Relaxed structures: P42/mnm MgF2(100) on P-421m AgYTe2(100)

7 cells of MgF2(100) on 3 of AgYTe2(100), with [010] along [001]; the film is strained by +1.0% and +0.9% in the plane and −0.9% along its normal. The learned potential PET-MAD placed the film on the substrate, for up to three pairs of terminations. DFT then relaxed up to 6 Å on each side of the interface, with the rest of the substrate held and the rest of the film rigid, and the same atoms of each slab alone.

The interface (21 Ag, 112 F, 56 Mg, 42 Te and 21 Y atoms), relaxed in r2SCAN+rVV10:
252
Lattice="4.6337 0 0 0 21.3732 0 0 0 57.6" pbc="T T F"
Te 3.522 2.335 7.008
Te 3.522 9.46 7.008
Te 3.522 16.584 7.008
Y 1.193 3.375 8.6
Y 1.193 10.5 8.6
Y 1.193 17.624 8.6
Ag 3.801 0.658 9.127
Ag 3.801 7.782 9.127
Ag 3.801 14.907 9.127
Te 3.512 5.102 9.942
Te 3.512 12.227 9.942
Te 3.512 19.351 9.942
Te 1.296 1.523 10.901
Te 1.296 8.648 10.901
Te 1.296 15.772 10.901
Ag 4.59 3.663 12.259
Y 3.659 7.074 12.258
Ag 4.59 10.788 12.259
Y 3.659 14.199 12.258
Ag 4.59 17.912 12.259
Y 3.659 21.323 12.258
Te 1.324 5.682 13.686
Te 1.324 12.807 13.686
Te 1.324 19.931 13.686
Te 3.31 2.12 14.364
Te 3.31 9.245 14.364
Te 3.31 16.369 14.364
Ag 0 0 15.806
Y 0.937 3.562 15.806
Ag 0 7.124 15.806
Y 0.937 10.687 15.806
Ag 0 14.249 15.806
Y 0.937 17.811 15.806
Te 3.31 5.004 17.248
Te 3.31 12.129 17.248
Te 3.31 19.253 17.248
Te 1.324 1.442 17.926
Te 1.324 8.566 17.926
Te 1.324 15.691 17.926
Y 3.696 0 19.368
Ag 0 3.562 19.368
Y 3.696 7.124 19.368
Ag 0 10.687 19.368
Y 3.696 14.249 19.368
Ag 0 17.811 19.368
Te 1.324 5.682 20.81
Te 1.324 12.807 20.81
Te 1.324 19.931 20.81
Te 3.31 2.12 21.488
Te 3.31 9.245 21.488
Te 3.31 16.369 21.488
Ag 0 0 22.93
Y 0.937 3.562 22.93
Ag 0 7.124 22.93
Y 0.937 10.687 22.93
Ag 0 14.249 22.93
Y 0.937 17.811 22.93
Te 3.31 5.004 24.372
Te 3.31 12.129 24.372
Te 3.31 19.253 24.372
Te 1.324 1.442 25.05
Te 1.324 8.566 25.05
Te 1.324 15.691 25.05
Y 3.705 0 26.452
Ag 4.563 3.479 26.456
Y 3.672 7.181 26.529
Ag 4.461 10.498 26.484
Y 3.695 14.223 26.549
Ag 4.504 17.65 26.481
Te 1.372 12.551 27.725
Te 1.379 19.739 27.686
Te 1.357 5.544 27.785
Te 3.345 2.099 28.695
Te 3.358 16.369 28.814
Te 3.416 9.367 28.947
Ag 0.097 21.282 29.546
Ag 4.48 6.964 29.599
Ag 0.562 14.42 29.592
Y 0.982 3.619 30.178
Y 0.939 18.087 30.209
Y 1.034 11.063 30.473
Te 3.348 12.927 31.119
Te 3.242 19.752 31.212
Te 3.32 5.179 31.275
F 0.877 2.893 32.416
F 0.633 9.196 32.461
F 0.949 17.933 32.501
F 0.942 15.176 32.641
F 1.094 11.79 32.74
F 1.05 21.367 32.771
F 1.188 6.119 33.019
Mg 0.245 13.568 33.45
Mg 0.244 19.756 33.501
Mg 0.258 1.438 33.643
Mg 0.209 4.556 33.579
Mg 0.194 7.569 33.598
Mg 0.237 16.592 33.692
Mg 0.14 10.539 33.793
F 3.889 2.962 34.418
F 3.841 6.08 34.533
F 3.784 9.024 34.485
F 3.89 12.094 34.53
F 3.854 15.098 34.465
F 3.935 18.17 34.457
F 3.88 21.299 34.491
F 1.602 1.47 35.031
F 1.554 4.417 35.022
F 1.561 13.602 34.967
F 1.619 16.673 35.024
F 1.596 19.695 34.958
F 1.5 7.641 35.083
F 1.565 10.536 35.086
Mg 2.542 2.959 35.914
Mg 2.44 6.014 35.857
Mg 2.489 12.117 35.902
Mg 2.506 15.127 35.886
Mg 2.54 18.21 35.885
Mg 2.498 21.259 35.864
Mg 2.504 9.043 35.988
F 3.441 1.418 36.791
F 3.427 4.494 36.786
F 3.405 7.519 36.827
F 3.444 10.585 36.794
F 3.407 13.622 36.813
F 3.445 16.667 36.784
F 3.429 19.738 36.786
F 1.121 2.947 37.312
F 1.1 6.002 37.295
F 1.108 9.062 37.345
F 1.106 12.105 37.301
F 1.107 15.15 37.288
F 1.12 18.21 37.291
F 1.112 21.26 37.284
Mg 0.189 1.419 38.195
Mg 0.189 4.472 38.195
Mg 0.189 7.526 38.195
Mg 0.189 10.579 38.195
Mg 0.189 13.632 38.195
Mg 0.189 16.686 38.195
Mg 0.189 19.739 38.195
F 3.905 2.942 39.084
F 3.905 5.995 39.084
F 3.905 9.049 39.084
F 3.905 12.102 39.084
F 3.905 15.155 39.084
F 3.905 18.209 39.084
F 3.905 21.262 39.084
F 1.589 1.419 39.577
F 1.589 4.472 39.577
F 1.589 7.525 39.577
F 1.589 10.579 39.577
F 1.589 13.632 39.577
F 1.589 16.685 39.577
F 1.589 19.738 39.577
Mg 2.506 2.948 40.466
Mg 2.506 6.001 40.466
Mg 2.506 9.054 40.466
Mg 2.506 12.107 40.466
Mg 2.506 15.161 40.466
Mg 2.506 18.214 40.466
Mg 2.506 21.267 40.466
F 3.425 1.423 41.355
F 3.425 4.476 41.355
F 3.425 7.53 41.355
F 3.425 10.583 41.355
F 3.425 13.636 41.355
F 3.425 16.69 41.355
F 3.425 19.743 41.355
F 1.105 2.948 41.846
F 1.105 6.002 41.846
F 1.105 9.055 41.846
F 1.105 12.108 41.846
F 1.105 15.162 41.846
F 1.105 18.215 41.846
F 1.105 21.268 41.846
Mg 0.189 1.419 42.739
Mg 0.189 4.472 42.739
Mg 0.189 7.526 42.739
Mg 0.189 10.579 42.739
Mg 0.189 13.632 42.739
Mg 0.189 16.686 42.739
Mg 0.189 19.739 42.739
F 3.905 2.942 43.628
F 3.905 5.995 43.628
F 3.905 9.049 43.628
F 3.905 12.102 43.628
F 3.905 15.155 43.628
F 3.905 18.209 43.628
F 3.905 21.262 43.628
F 1.589 1.419 44.121
F 1.589 4.472 44.121
F 1.589 7.525 44.121
F 1.589 10.579 44.121
F 1.589 13.632 44.121
F 1.589 16.685 44.121
F 1.589 19.738 44.121
Mg 2.506 2.948 45.01
Mg 2.506 6.001 45.01
Mg 2.506 9.054 45.01
Mg 2.506 12.107 45.01
Mg 2.506 15.161 45.01
Mg 2.506 18.214 45.01
Mg 2.506 21.267 45.01
F 3.429 1.419 45.903
F 3.429 4.473 45.903
F 3.429 7.526 45.903
F 3.429 10.579 45.903
F 3.429 13.633 45.903
F 3.429 16.686 45.903
F 3.429 19.739 45.903
F 1.119 2.946 46.413
F 1.119 5.999 46.413
F 1.119 9.053 46.413
F 1.119 12.106 46.413
F 1.119 15.159 46.413
F 1.119 18.213 46.413
F 1.119 21.266 46.413
Mg 0.189 1.419 47.298
Mg 0.189 4.473 47.298
Mg 0.189 7.526 47.298
Mg 0.189 10.579 47.298
Mg 0.189 13.632 47.298
Mg 0.189 16.686 47.298
Mg 0.189 19.739 47.298
F 3.877 2.945 48.175
F 3.877 5.999 48.175
F 3.877 9.052 48.175
F 3.877 12.105 48.175
F 3.877 15.159 48.175
F 3.877 18.212 48.175
F 3.877 21.265 48.175
F 1.495 1.42 48.767
F 1.495 4.474 48.767
F 1.495 7.527 48.767
F 1.495 10.58 48.767
F 1.495 13.634 48.767
F 1.495 16.687 48.767
F 1.495 19.74 48.767
Mg 2.568 2.946 49.614
Mg 2.568 5.999 49.614
Mg 2.568 9.052 49.614
Mg 2.568 12.106 49.614
Mg 2.568 15.159 49.614
Mg 2.568 18.212 49.614
Mg 2.568 21.265 49.614
F 3.163 1.419 50.589
F 3.163 4.472 50.589
F 3.163 7.525 50.589
F 3.163 10.578 50.589
F 3.163 13.632 50.589
F 3.163 16.685 50.589
F 3.163 19.738 50.589

The strained slab of P42/mnm MgF2(100) alone (112 F and 56 Mg atoms), relaxed in r2SCAN+rVV10:
168
Lattice="4.6337 0 0 0 21.3732 0 0 0 32" pbc="T T F"
F 0.874 2.95 7.034
F 0.874 6.003 7.034
F 0.874 9.056 7.034
F 0.875 12.11 7.034
F 0.874 15.163 7.034
F 0.874 18.216 7.034
F 0.874 21.269 7.034
Mg 0.268 1.423 7.99
Mg 0.268 4.476 7.99
Mg 0.268 7.529 7.99
Mg 0.268 10.583 7.99
Mg 0.268 13.636 7.991
Mg 0.268 16.689 7.991
Mg 0.268 19.743 7.991
F 3.825 2.949 8.835
F 3.825 6.003 8.836
F 3.825 9.056 8.835
F 3.825 12.109 8.835
F 3.825 15.163 8.835
F 3.825 18.216 8.836
F 3.825 21.269 8.836
F 1.573 1.423 9.433
F 1.572 4.476 9.433
F 1.572 7.529 9.433
F 1.573 10.582 9.434
F 1.573 13.636 9.434
F 1.572 16.689 9.434
F 1.572 19.743 9.434
Mg 2.521 2.949 10.3
Mg 2.521 6.003 10.3
Mg 2.521 9.056 10.3
Mg 2.521 12.109 10.3
Mg 2.521 15.163 10.3
Mg 2.521 18.216 10.301
Mg 2.521 21.269 10.3
F 3.451 1.423 11.189
F 3.451 4.476 11.189
F 3.451 7.529 11.189
F 3.451 10.582 11.189
F 3.451 13.636 11.189
F 3.45 16.689 11.189
F 3.45 19.742 11.189
F 1.13 2.95 11.703
F 1.13 6.003 11.703
F 1.131 9.056 11.703
F 1.13 12.11 11.703
F 1.13 15.163 11.703
F 1.13 18.216 11.703
F 1.13 21.27 11.703
Mg 0.207 1.423 12.595
Mg 0.207 4.476 12.595
Mg 0.207 7.53 12.595
Mg 0.207 10.583 12.595
Mg 0.207 13.636 12.595
Mg 0.207 16.69 12.595
Mg 0.207 19.743 12.595
F 3.923 2.946 13.484
F 3.923 6 13.484
F 3.923 9.053 13.484
F 3.923 12.106 13.484
F 3.923 15.159 13.484
F 3.923 18.213 13.484
F 3.923 21.266 13.484
F 1.607 1.423 13.977
F 1.607 4.476 13.977
F 1.607 7.529 13.977
F 1.607 10.583 13.977
F 1.607 13.636 13.977
F 1.607 16.689 13.977
F 1.607 19.742 13.977
Mg 2.524 2.952 14.866
Mg 2.524 6.005 14.866
Mg 2.524 9.058 14.866
Mg 2.524 12.111 14.866
Mg 2.524 15.165 14.866
Mg 2.524 18.218 14.866
Mg 2.524 21.271 14.866
F 3.443 1.427 15.755
F 3.443 4.481 15.755
F 3.443 7.534 15.755
F 3.443 10.587 15.755
F 3.443 13.64 15.755
F 3.443 16.694 15.755
F 3.443 19.747 15.755
F 1.123 2.952 16.247
F 1.123 6.006 16.247
F 1.123 9.059 16.247
F 1.123 12.112 16.247
F 1.123 15.166 16.247
F 1.123 18.219 16.247
F 1.123 21.272 16.247
Mg 0.207 1.423 17.139
Mg 0.207 4.476 17.139
Mg 0.207 7.53 17.139
Mg 0.207 10.583 17.139
Mg 0.207 13.636 17.139
Mg 0.207 16.69 17.139
Mg 0.207 19.743 17.139
F 3.923 2.946 18.028
F 3.923 6 18.028
F 3.923 9.053 18.028
F 3.923 12.106 18.028
F 3.923 15.159 18.028
F 3.923 18.213 18.028
F 3.923 21.266 18.028
F 1.607 1.423 18.521
F 1.607 4.476 18.521
F 1.607 7.529 18.521
F 1.607 10.583 18.521
F 1.607 13.636 18.521
F 1.607 16.689 18.521
F 1.607 19.742 18.521
Mg 2.524 2.952 19.41
Mg 2.524 6.005 19.41
Mg 2.524 9.058 19.41
Mg 2.524 12.111 19.41
Mg 2.524 15.165 19.41
Mg 2.524 18.218 19.41
Mg 2.524 21.271 19.41
F 3.447 1.424 20.303
F 3.447 4.477 20.303
F 3.447 7.53 20.303
F 3.447 10.584 20.303
F 3.447 13.637 20.303
F 3.447 16.69 20.303
F 3.447 19.743 20.303
F 1.137 2.95 20.814
F 1.137 6.003 20.814
F 1.137 9.057 20.814
F 1.137 12.11 20.814
F 1.137 15.163 20.814
F 1.137 18.217 20.814
F 1.137 21.27 20.814
Mg 0.208 1.423 21.698
Mg 0.208 4.476 21.698
Mg 0.208 7.53 21.698
Mg 0.208 10.583 21.698
Mg 0.208 13.636 21.698
Mg 0.208 16.69 21.698
Mg 0.208 19.743 21.698
F 3.896 2.949 22.576
F 3.896 6.003 22.576
F 3.896 9.056 22.576
F 3.896 12.109 22.576
F 3.896 15.163 22.576
F 3.896 18.216 22.576
F 3.896 21.269 22.576
F 1.513 1.424 23.167
F 1.513 4.478 23.167
F 1.513 7.531 23.167
F 1.513 10.584 23.167
F 1.513 13.638 23.167
F 1.513 16.691 23.167
F 1.513 19.744 23.167
Mg 2.586 2.95 24.015
Mg 2.586 6.003 24.015
Mg 2.586 9.056 24.015
Mg 2.586 12.11 24.015
Mg 2.586 15.163 24.015
Mg 2.586 18.216 24.015
Mg 2.586 21.27 24.015
F 3.181 1.423 24.989
F 3.181 4.476 24.989
F 3.181 7.529 24.989
F 3.181 10.582 24.989
F 3.181 13.636 24.989
F 3.181 16.689 24.989
F 3.181 19.742 24.989
